Relaxed structures from a DFT study of these cases:
- Si on Ga's site with added H near the interface of amorphous HfO2 on amorphous InGaZnO4
- Si on Ga's site near the interface of amorphous HfO2 on amorphous InGaZnO4

They can include metastable forms and reference structures, such as a clean host or a free molecule. Learned potentials proposed many of the starting structures, and made any amorphous part.

A periodic cell (Ga19HHf40In20O160SiZn20, charge +2), relaxed in r2SCAN:
261
Lattice="11 0 0 0 11 0 0 0 26.3517" pbc="T T T"
O 7.875 1.036 0.059
O 6.051 8.407 0.114
In 1.723 9.321 0.233
O 4.39 5.705 0.445
O 5.176 0.1 0.471
Ga 0.894 4.342 0.724
O 3.434 8.267 0.67
In 9.532 2.177 0.865
O 10.408 5.617 0.901
Zn 5.218 2.035 0.992
O 0.211 7.977 1.125
O 7.636 9.778 1.542
Zn 6.981 7.519 1.602
O 7.194 5.45 1.679
In 4.834 9.569 1.81
In 1.885 1.053 1.89
In 9.7 9.559 1.852
O 0.738 10.309 1.855
Zn 7.255 0.61 2.036
O 0.77 2.855 1.998
O 1.851 5.364 2.015
O 3.658 2.163 2.213
Ga 9.008 5.53 2.226
In 3.633 6.609 2.193
O 8.786 7.465 2.329
O 6.607 2.445 2.356
Ga 0.65 6.775 2.475
O 9.24 0.904 2.646
O 9.241 3.689 2.628
Zn 6.161 4.243 2.829
O 5.349 7.754 2.794
O 3.193 10.444 2.835
Zn 2.948 3.783 2.921
O 1.984 7.828 3.149
O 5.843 10.875 3.381
O 4.513 4.895 3.496
Ga 1.605 9.62 3.569
Zn 4.21 0.929 3.706
O 10.462 5.946 3.662
Zn 8.143 2.481 3.78
In 0.106 3.862 3.789
O 10.326 9.311 3.935
O 1.224 0.635 4.098
In 9.116 7.619 4.524
In 10.191 0.405 4.561
O 1.994 3.983 4.627
O 7.651 6.01 4.569
In 5.775 7.174 4.751
Ga 6.847 10.383 4.805
O 6.832 3.275 5.044
O 3.659 6.81 5
O 7.273 8.657 5.016
O 8.181 0.676 5.213
O 10.194 2.665 5.21
O 3.737 1.714 5.413
O 2.035 9.443 5.451
In 3.64 4.798 5.581
Zn 5.474 2.179 5.912
Ga 7.261 4.826 5.913
In 1.994 0.646 6.081
Ga 2.971 8.022 6.136
O 5.974 0.138 6.28
O 5.619 5.585 6.364
O 9.912 7.545 6.495
O 10.94 10.769 6.5
O 4.731 8.493 6.719
Zn 0.375 8.833 6.745
Ga 10.611 3.099 6.942
Ga 7.753 1.01 7.029
O 8.3 4.944 7.449
Ga 4.849 10.185 7.388
O 0.051 4.798 7.485
O 1.823 7.493 7.47
O 0.97 1.952 7.61
O 6.478 2.307 7.647
O 3.242 4.486 7.633
Ga 9.741 6.133 7.608
Zn 5.52 6.981 7.723
O 3.112 10.739 7.726
O 9.16 2.219 7.789
Zn 1.723 5.655 8.088
O 8.428 10.661 8.092
In 10.385 0.428 8.422
O 7.112 7.359 8.743
In 7.734 3.468 8.931
O 0.579 9.591 8.891
O 5.683 10.534 8.967
Zn 5.394 1.48 9.07
Zn 1.973 2.365 9.142
In 7.456 9.292 9.25
Ga 4.161 4.572 9.285
O 4.442 6.535 9.279
Ga 2.366 10.047 9.279
O 10.186 6.707 9.373
O 3.919 2.644 9.59
O 6.033 4.5 9.947
O 2.394 5.394 10.142
Ga 10.826 8.376 10.079
O 3.673 9.064 10.226
O 2.136 0.497 10.329
O 10.08 1.021 10.384
O 6.861 1.813 10.43
In 6.287 6.598 10.555
Ga 3.118 7.132 10.577
O 9.175 9.108 10.607
O 8.804 3.966 10.682
Ga 9.534 5.691 10.796
O 1.333 2.808 10.926
O 1.394 7.94 11.033
H 5.782 0.843 11.074
O 6.235 8.923 11.06
Si 4.815 9.696 11.269
O 4.942 0.376 11.38
In 8.365 0.651 11.377
Zn 0.603 0.576 11.541
In 3.303 1.884 11.554
O 8.125 6.527 11.61
Zn 6.855 3.396 11.728
Ga 1.68 4.447 11.669
O 10.925 5.177 11.876
O 4.538 6.763 11.894
O 3.492 3.924 12.148
In 9.908 3.22 12.491
O 0.17 9.885 12.505
In 8.667 8.507 12.625
O 4.274 9.396 12.774
O 8 2.162 12.881
Ga 4.47 5.226 12.895
Ga 1.052 8.299 12.946
O 7.894 10.497 12.992
O 6.204 4.565 13.118
O 10.854 1.524 13.165
O 2.721 0.999 13.32
O 2.002 6.657 13.402
O 10.398 7.459 13.362
O 1.157 3.904 13.563
Zn 5.565 8.228 13.594
Zn 7.765 5.804 13.742
O 7.28 7.652 13.86
O 9.38 4.602 13.991
Zn 10.421 10.722 14.02
Hf 0.203 5.705 14.154
Zn 3.274 10.308 14.207
Hf 1.49 2.123 14.482
Hf 7.446 0.946 14.63
O 4.268 5.533 14.713
O 1.868 8.863 14.661
O 5.686 2.254 15.048
Hf 2.973 7.125 15.254
O 4.681 8.247 15.314
O 9.031 10.885 15.339
Hf 5.658 4.226 15.419
O 0.731 0.313 15.501
O 8.46 2.347 15.719
O 7.334 5.191 15.664
O 6.121 10.817 15.716
O 2.926 2.65 15.827
O 1.63 5.657 15.804
O 0.136 2.785 15.903
O 10.182 6.011 15.917
O 3.383 10.734 16.081
Hf 9.171 4.263 16.215
Hf 4.558 1.271 16.532
Hf 10.034 1.17 16.579
Hf 5.837 9.043 16.807
Hf 1.297 9.721 16.75
O 7.503 8.036 16.931
O 2.385 7.855 17.099
O 10.799 8.248 17.125
O 5.369 4.253 17.334
Hf 1.78 3.349 17.485
Hf 0.591 6.4 17.46
O 10.878 4.319 17.641
O 10.505 10.599 17.793
O 5.073 7.396 17.893
O 5.87 1.458 18.034
O 8.29 4.612 17.964
Hf 9.035 8.739 18.144
Hf 6.745 6.108 18.168
O 9.339 1.97 18.292
O 3.479 2.265 18.253
O 2.248 10.246 18.357
O 2.107 5.143 18.54
O 5.109 9.911 18.536
O 7.964 10.393 18.539
O 1.033 1.958 18.625
Hf 3.547 8.484 19.029
Hf 5.221 3.2 19.167
O 8.117 7.179 19.209
Hf 9.833 3.766 19.314
O 10.583 6.118 19.313
Hf 9.682 0.399 19.642
Hf 2.569 0.831 19.687
O 5.837 5.28 19.699
O 1.664 7.759 19.67
Hf 6.323 0.244 19.762
O 9.989 8.968 19.956
O 6.849 2.487 20.167
O 4.565 1.266 20.366
Hf 1.388 5.76 20.381
O 8.635 4.762 20.542
O 0.529 0.164 20.605
O 3.006 9.915 20.61
O 0.433 4.02 20.707
O 4.269 7.582 20.657
O 9.702 2.185 20.756
O 4.162 3.82 20.791
O 8.121 0.153 20.914
Hf 9.261 6.667 20.929
Hf 0.796 9.118 21.043
O 2.275 1.99 21.372
O 5.992 9.918 21.446
Hf 4.676 5.707 21.6
Hf 7.53 3.527 21.745
O 0.168 7.014 21.741
Hf 0.387 2.221 21.874
O 7.913 7.818 21.858
O 2.552 5.922 21.988
Hf 4.125 2.325 22.326
O 6.52 5.195 22.285
Hf 4.187 9.218 22.262
Hf 7.905 9.768 22.395
O 2.087 8.677 22.597
O 10.086 9.546 22.561
O 4.03 0.216 22.837
O 6.157 2.405 22.875
O 8.968 5.64 22.863
O 5.094 7.378 23.093
O 4.157 4.281 23.213
O 8.704 2.895 23.266
O 0.619 0.807 23.448
O 0.407 3.39 23.514
Hf 1.54 6.955 23.458
Hf 7.255 6.715 23.562
O 8.518 0.106 24.008
O 7.265 8.747 24.118
O 3.262 2.112 24.294
Hf 9.7 4.411 24.348
Hf 10.404 10.415 24.368
O 3.961 9.258 24.51
O 6.122 0.288 24.566
Hf 7.302 1.982 24.584
O 0.101 6.014 24.599
O 2.959 6.33 24.707
Hf 4.124 0.234 24.868
O 5.897 5.831 24.887
O 0.616 8.622 24.881
Hf 1.207 2.065 24.999
Hf 4.015 4.343 25.182
O 8.496 6.326 25.27
Hf 4.585 7.413 25.315
O 8.262 3.577 25.638
O 5.581 3.054 25.72
Hf 7.277 10.011 25.786
O 10.79 0.815 25.913
O 10.766 3.358 25.925
Hf 10.163 7.269 25.863
O 9.305 9.245 25.905
O 2.28 3.677 26.023
O 2.377 0.382 26.115
Zn 6.893 4.839 26.226

A periodic cell (Ga19HHf40In20O160SiZn20, charge +2), relaxed in r2SCAN:
261
Lattice="11 0 0 0 11 0 0 0 26.3517" pbc="T T T"
O 7.808 1.041 0.072
O 5.996 8.398 0.117
In 1.677 9.321 0.233
O 4.339 5.707 0.434
O 5.136 0.08 0.464
Ga 0.832 4.337 0.727
O 3.389 8.271 0.668
In 9.472 2.172 0.886
O 10.338 5.6 0.898
Zn 5.184 2.012 0.991
O 0.178 7.963 1.125
O 7.591 9.767 1.546
Zn 6.957 7.544 1.612
O 7.156 5.464 1.681
In 4.797 9.564 1.824
In 1.852 1.044 1.909
In 9.665 9.56 1.871
O 0.708 10.3 1.86
O 0.722 2.844 1.996
O 1.809 5.362 2.002
Zn 7.22 0.589 2.076
O 3.626 2.156 2.212
In 3.6 6.605 2.194
Ga 8.963 5.522 2.262
O 8.763 7.466 2.333
O 6.566 2.424 2.365
Ga 0.624 6.776 2.482
O 9.205 0.88 2.659
O 9.192 3.674 2.656
Zn 6.122 4.227 2.782
O 5.319 7.746 2.794
O 3.173 10.447 2.845
Zn 2.918 3.784 2.9
O 1.963 7.823 3.151
O 5.824 10.852 3.425
O 4.493 4.886 3.471
Ga 1.593 9.612 3.591
Zn 4.208 0.942 3.718
O 10.443 5.936 3.662
Zn 8.095 2.456 3.814
In 0.081 3.848 3.799
O 10.311 9.296 3.945
O 1.213 0.598 4.116
O 7.668 5.957 4.529
In 9.107 7.603 4.539
In 10.176 0.388 4.591
O 1.98 3.974 4.609
In 5.772 7.123 4.732
Ga 6.818 10.346 4.858
O 3.656 6.781 4.998
O 7.255 8.613 5.022
O 6.812 3.191 5.114
O 8.165 0.627 5.248
O 10.207 2.619 5.211
O 3.737 1.704 5.427
O 2.045 9.406 5.475
In 3.647 4.758 5.567
Ga 7.281 4.776 5.885
In 2.011 0.608 6.102
Zn 5.433 2.133 6.079
Ga 2.99 7.981 6.162
O 5.646 5.555 6.323
O 5.988 0.057 6.378
O 9.915 7.526 6.505
O 10.945 10.745 6.515
O 4.743 8.44 6.758
Zn 0.396 8.802 6.75
Ga 10.644 3.043 6.944
Ga 7.756 0.986 7.068
O 0.095 4.753 7.426
O 8.351 4.879 7.399
O 1.837 7.428 7.48
Ga 4.871 10.113 7.474
O 1.004 1.911 7.642
O 3.303 4.434 7.613
Ga 9.781 6.077 7.582
O 6.459 2.207 7.747
Zn 5.588 6.921 7.709
O 3.155 10.727 7.745
O 9.192 2.172 7.782
Zn 1.765 5.575 8.075
O 8.443 10.639 8.136
In 10.414 0.398 8.45
O 7.218 7.213 8.7
In 7.79 3.457 8.927
O 0.64 9.544 8.853
O 5.697 10.325 9.113
Zn 2.06 2.283 9.166
O 4.506 6.476 9.245
In 7.664 9.114 9.2
Ga 4.226 4.513 9.28
O 10.299 6.63 9.335
Ga 2.404 10.007 9.284
Zn 5.511 1.383 9.392
O 3.967 2.624 9.61
O 6.095 4.506 9.973
Ga 10.968 8.277 10.025
O 2.443 5.34 10.105
O 3.74 8.996 10.133
O 2.165 0.442 10.343
O 10.08 0.956 10.414
O 7.095 1.98 10.356
Ga 3.172 7.095 10.49
In 6.34 6.592 10.578
O 9.345 9.008 10.56
O 8.937 3.967 10.661
Ga 9.639 5.671 10.796
O 6.408 8.841 10.95
Si 5.055 9.801 10.851
O 1.404 2.722 10.963
O 1.491 7.91 11.049
O 5 0.396 11.207
In 8.297 0.652 11.347
Zn 0.624 0.564 11.52
In 3.433 1.767 11.591
Ga 1.78 4.373 11.633
O 8.218 6.503 11.598
Zn 6.897 3.426 11.716
O 0.044 5.17 11.879
O 4.508 6.778 11.851
O 3.596 3.889 12.143
In 9.967 3.216 12.46
O 0.246 9.88 12.547
H 4.438 8.389 12.556
In 8.877 8.497 12.575
O 4.569 9.369 12.575
O 8.083 2.16 12.897
Ga 4.477 5.278 12.896
Ga 1.161 8.315 12.985
O 7.977 10.464 12.968
O 6.239 4.598 13.107
O 10.983 1.558 13.169
O 2.9 0.928 13.434
O 10.543 7.43 13.358
O 1.314 3.937 13.541
O 2.121 6.729 13.526
Zn 7.804 5.886 13.668
O 7.453 7.744 13.815
Zn 6.205 9.124 13.895
O 9.433 4.628 13.96
Hf 0.314 5.677 14.148
Zn 10.622 10.774 14.071
Zn 3.426 10.24 14.337
Hf 1.599 2.146 14.424
Hf 7.641 0.995 14.626
O 4.305 5.532 14.731
O 1.923 8.94 14.754
O 5.844 2.21 15.09
O 4.659 8.39 15.122
Hf 5.728 4.23 15.333
O 6.516 10.477 15.335
O 9.273 0.051 15.358
Hf 3.07 7.136 15.356
O 0.915 0.362 15.601
O 7.326 5.303 15.631
O 8.597 2.437 15.778
O 2.991 2.769 15.798
O 0.289 2.882 15.823
O 1.678 5.6 15.881
O 10.233 6.059 15.864
Hf 9.134 4.377 16.168
O 3.999 10.757 16.154
Hf 4.538 1.558 16.589
Hf 10.223 1.334 16.689
Hf 5.637 9.195 16.78
Hf 1.085 9.666 16.794
O 7.309 8.098 17.001
O 2.222 7.86 17.125
O 5.345 4.134 17.238
O 10.627 8.234 17.165
Hf 1.761 3.46 17.392
Hf 0.527 6.415 17.46
O 10.788 4.317 17.622
O 4.833 7.427 17.668
O 10.42 10.612 17.827
O 8.217 4.721 17.926
O 5.826 1.441 18.058
Hf 6.677 6.197 18.075
Hf 8.885 8.783 18.164
O 2.244 10.274 18.23
O 0.977 1.889 18.321
O 9.276 1.999 18.346
O 3.415 2.391 18.284
O 2.02 5.198 18.564
O 7.868 10.455 18.595
O 5.071 9.847 18.659
Hf 3.428 8.497 19.004
Hf 5.186 3.275 19.187
O 7.996 7.209 19.215
Hf 9.723 3.825 19.311
O 10.483 6.116 19.308
Hf 2.471 0.854 19.628
O 5.697 5.358 19.581
Hf 9.535 0.439 19.669
O 1.538 7.803 19.677
Hf 6.211 0.232 19.815
O 9.864 8.959 19.977
O 6.781 2.55 20.19
O 4.475 1.285 20.352
Hf 1.283 5.789 20.391
O 0.43 0.213 20.542
O 8.514 4.806 20.52
O 4.165 7.61 20.63
O 2.874 9.961 20.576
O 0.359 4.014 20.658
O 9.59 2.238 20.799
O 4.109 3.856 20.791
Hf 9.167 6.696 20.916
O 8.008 0.194 20.976
Hf 0.678 9.158 21.054
O 2.186 2.021 21.308
O 5.904 9.916 21.487
Hf 4.582 5.745 21.585
Hf 7.488 3.549 21.781
O 0.065 7.02 21.752
Hf 0.305 2.241 21.874
O 7.842 7.833 21.878
O 2.463 5.945 21.986
O 6.427 5.223 22.236
Hf 4.078 9.234 22.249
Hf 4.044 2.345 22.309
Hf 7.818 9.781 22.433
O 1.991 8.696 22.582
O 10.022 9.572 22.554
O 3.939 0.23 22.823
O 6.075 2.434 22.878
O 8.862 5.591 22.855
O 5.001 7.391 23.074
O 4.067 4.301 23.205
O 8.624 2.881 23.322
O 0.547 0.816 23.436
O 0.332 3.404 23.509
Hf 7.174 6.712 23.55
Hf 1.456 6.973 23.468
O 8.451 0.079 24.041
O 7.179 8.736 24.134
O 3.184 2.12 24.272
Hf 9.62 4.413 24.376
Hf 10.341 10.416 24.383
O 3.883 9.27 24.497
O 6.057 0.29 24.552
Hf 7.202 2.006 24.618
O 0.017 6.023 24.594
O 2.882 6.354 24.71
Hf 4.059 0.246 24.856
O 5.818 5.826 24.862
O 0.552 8.621 24.885
Hf 1.141 2.066 24.995
Hf 3.951 4.348 25.175
O 8.424 6.324 25.264
Hf 4.519 7.427 25.31
O 5.5 3.029 25.705
O 8.183 3.593 25.676
Hf 7.213 10.017 25.795
O 10.732 0.805 25.913
O 10.697 3.344 25.929
Hf 10.096 7.267 25.884
O 9.246 9.235 25.915
O 2.211 3.686 26.009
O 2.326 0.393 26.111
Zn 6.857 4.913 26.219

A periodic cell (Ga19HHf40In20O160SiZn20, charge +2), relaxed in r2SCAN:
261
Lattice="11 0 0 0 11 0 0 0 26.3517" pbc="T T T"
O 7.876 1.035 0.056
O 6.053 8.412 0.105
In 1.722 9.327 0.232
O 4.389 5.712 0.447
O 5.178 0.101 0.464
Ga 0.89 4.354 0.718
O 3.434 8.275 0.671
In 9.528 2.181 0.868
O 10.398 5.617 0.894
Zn 5.213 2.031 0.985
O 0.212 7.98 1.122
O 7.641 9.776 1.537
Zn 6.993 7.545 1.6
O 7.204 5.473 1.651
In 4.826 9.582 1.811
In 1.886 1.058 1.898
In 9.705 9.568 1.854
O 0.739 10.316 1.851
Zn 7.255 0.613 2.025
O 0.78 2.87 2.002
O 1.849 5.384 1.998
O 3.662 2.163 2.211
Ga 9.008 5.534 2.232
In 3.631 6.621 2.198
O 6.612 2.458 2.339
O 8.797 7.473 2.326
Ga 0.651 6.786 2.477
O 9.234 0.905 2.647
O 9.231 3.69 2.632
Zn 6.134 4.258 2.727
O 5.355 7.764 2.783
O 3.193 10.46 2.839
Zn 2.925 3.788 2.882
O 1.981 7.844 3.148
O 5.845 10.888 3.36
O 4.511 4.88 3.451
Ga 1.603 9.635 3.574
Zn 4.217 0.946 3.723
O 10.467 5.948 3.659
Zn 8.117 2.478 3.783
In 0.096 3.859 3.794
O 10.341 9.314 3.937
O 1.214 0.64 4.105
O 7.662 5.997 4.532
In 9.124 7.62 4.517
In 10.184 0.407 4.575
O 1.991 3.993 4.604
In 5.782 7.187 4.737
Ga 6.856 10.387 4.78
O 3.663 6.792 4.951
O 7.285 8.658 4.987
O 6.842 3.192 5.11
O 8.184 0.657 5.23
O 10.183 2.663 5.21
O 3.708 1.736 5.419
O 2.072 9.46 5.442
In 3.66 4.777 5.526
Ga 7.287 4.787 5.852
Zn 5.424 2.167 6.024
In 1.986 0.639 6.099
Ga 2.988 8.007 6.096
O 5.941 0.129 6.226
O 5.634 5.541 6.289
O 9.887 7.547 6.496
O 10.941 10.76 6.512
O 4.765 8.435 6.679
Zn 0.374 8.831 6.73
Ga 10.572 3.087 6.95
Ga 7.71 1.013 7.042
Ga 4.847 10.155 7.319
O 8.282 4.94 7.419
O 1.787 7.487 7.387
O 0.044 4.79 7.462
O 0.934 1.946 7.62
O 3.293 4.589 7.605
Ga 9.729 6.119 7.591
O 6.395 2.215 7.739
Zn 5.633 6.82 7.684
O 3.117 10.701 7.744
O 9.12 2.223 7.79
Zn 1.722 5.668 8.005
O 8.408 10.648 8.08
In 10.339 0.423 8.438
O 7.121 7.298 8.775
In 7.65 3.507 8.914
O 0.582 9.592 8.893
O 5.699 10.388 8.893
H 4.371 8.1 9.079
Zn 1.84 2.297 9.223
O 4.306 7.138 9.158
In 7.462 9.25 9.231
Ga 4.07 4.36 9.278
O 10.197 6.689 9.346
Ga 2.355 10.092 9.315
Zn 5.431 1.293 9.367
O 3.828 2.533 9.567
O 5.845 4.745 9.704
Ga 10.809 8.357 10.03
O 2.533 5.386 10.101
O 1.994 0.526 10.348
O 9.964 0.991 10.42
O 6.936 2.076 10.386
O 3.554 9.159 10.427
In 6.283 6.672 10.624
O 9.171 9.07 10.568
O 8.787 4.032 10.666
Ga 3.038 7.16 10.673
Ga 9.553 5.718 10.805
O 1.217 2.842 10.96
O 6.195 8.923 11.048
O 1.321 7.896 11.054
O 4.905 0.408 11.221
Si 4.821 9.793 11.338
In 8.172 0.688 11.354
Zn 0.482 0.504 11.559
In 3.328 1.788 11.571
O 8.148 6.558 11.633
Ga 1.731 4.441 11.661
Zn 6.931 3.398 11.834
O 10.986 5.208 11.847
O 4.496 6.71 11.815
O 3.525 3.868 12.111
In 9.991 3.195 12.377
O 0.049 9.821 12.536
In 8.764 8.559 12.619
O 8.044 2.156 12.913
Ga 4.459 5.213 12.87
O 4.43 9.469 12.893
Ga 1.037 8.279 12.971
O 7.837 10.5 12.984
O 6.222 4.628 13.069
O 10.873 1.512 13.183
O 2.709 0.968 13.35
O 2.054 6.653 13.37
O 10.419 7.415 13.396
O 1.214 3.898 13.552
Zn 7.836 5.838 13.718
Zn 5.783 8.483 13.774
O 9.438 4.562 13.941
O 7.415 7.704 13.9
Hf 0.238 5.674 14.14
Zn 10.42 10.74 14.058
Zn 3.301 10.312 14.244
Hf 1.494 2.122 14.481
Hf 7.444 0.949 14.633
O 1.894 8.861 14.642
O 4.286 5.528 14.688
O 5.691 2.263 15.047
Hf 3.016 7.137 15.242
Hf 5.679 4.237 15.412
O 4.734 8.245 15.388
O 9.013 10.877 15.351
O 0.727 0.301 15.516
O 7.374 5.169 15.597
O 8.461 2.338 15.733
O 6.109 10.803 15.71
O 2.932 2.647 15.834
O 1.665 5.674 15.789
O 0.138 2.779 15.902
O 10.21 5.989 15.899
O 3.368 10.741 16.117
Hf 9.187 4.254 16.187
Hf 4.555 1.277 16.535
Hf 10.03 1.166 16.586
Hf 1.305 9.717 16.762
Hf 5.876 9.061 16.886
O 7.515 7.995 16.952
O 2.403 7.859 17.093
O 10.809 8.239 17.12
O 5.404 4.283 17.329
Hf 0.605 6.393 17.442
Hf 1.786 3.342 17.489
O 10.89 4.314 17.641
O 10.49 10.588 17.795
O 8.303 4.623 17.937
O 5.095 7.418 17.948
O 5.873 1.469 18.031
Hf 9.049 8.73 18.149
Hf 6.762 6.114 18.19
O 9.337 1.958 18.299
O 3.488 2.276 18.26
O 2.228 10.239 18.381
O 2.115 5.144 18.536
O 7.924 10.358 18.519
O 1.039 1.944 18.618
O 5.086 9.937 18.573
Hf 3.544 8.487 19.045
Hf 5.229 3.212 19.168
O 8.13 7.182 19.234
Hf 9.832 3.76 19.304
O 10.589 6.129 19.306
Hf 9.694 0.387 19.65
Hf 2.575 0.833 19.695
O 5.842 5.283 19.712
O 1.669 7.762 19.678
Hf 6.323 0.255 19.772
O 9.997 9.001 19.954
O 6.851 2.494 20.169
O 4.569 1.274 20.372
Hf 1.389 5.761 20.375
O 8.631 4.757 20.525
O 0.536 0.174 20.616
O 3.004 9.921 20.625
O 0.428 4.022 20.699
O 4.266 7.588 20.676
O 9.709 2.181 20.755
O 4.164 3.825 20.79
O 8.125 0.149 20.902
Hf 9.268 6.652 20.936
Hf 0.804 9.125 21.051
O 2.277 2 21.371
O 5.998 9.924 21.455
Hf 4.673 5.71 21.607
O 0.169 7.018 21.741
Hf 7.536 3.536 21.75
Hf 0.389 2.224 21.875
O 7.93 7.816 21.863
O 2.548 5.919 21.987
Hf 4.127 2.331 22.329
O 6.519 5.199 22.287
Hf 4.191 9.222 22.271
Hf 7.912 9.767 22.393
O 2.09 8.676 22.604
O 10.096 9.552 22.559
O 4.032 0.222 22.838
O 6.16 2.41 22.872
O 8.965 5.62 22.854
O 5.1 7.383 23.099
O 4.159 4.285 23.215
O 8.708 2.889 23.266
O 0.623 0.811 23.45
O 0.41 3.394 23.514
Hf 1.54 6.953 23.458
Hf 7.254 6.719 23.56
O 8.521 0.107 24.003
O 7.268 8.751 24.113
O 3.264 2.116 24.294
Hf 9.707 4.406 24.346
Hf 10.406 10.418 24.37
O 3.962 9.262 24.51
O 6.124 0.29 24.56
Hf 7.302 1.981 24.581
O 0.098 6.016 24.597
O 2.96 6.333 24.706
Hf 4.125 0.238 24.868
O 5.893 5.832 24.884
O 0.616 8.623 24.882
Hf 1.211 2.065 25.003
Hf 4.02 4.347 25.186
O 8.494 6.328 25.26
Hf 4.585 7.416 25.32
O 8.269 3.574 25.636
O 5.583 3.053 25.716
Hf 7.278 10.012 25.781
O 10.789 0.816 25.914
O 10.768 3.355 25.927
Hf 10.162 7.273 25.864
O 9.305 9.246 25.901
O 2.281 3.684 26.024
O 2.378 0.389 26.114
Zn 6.92 4.858 26.201
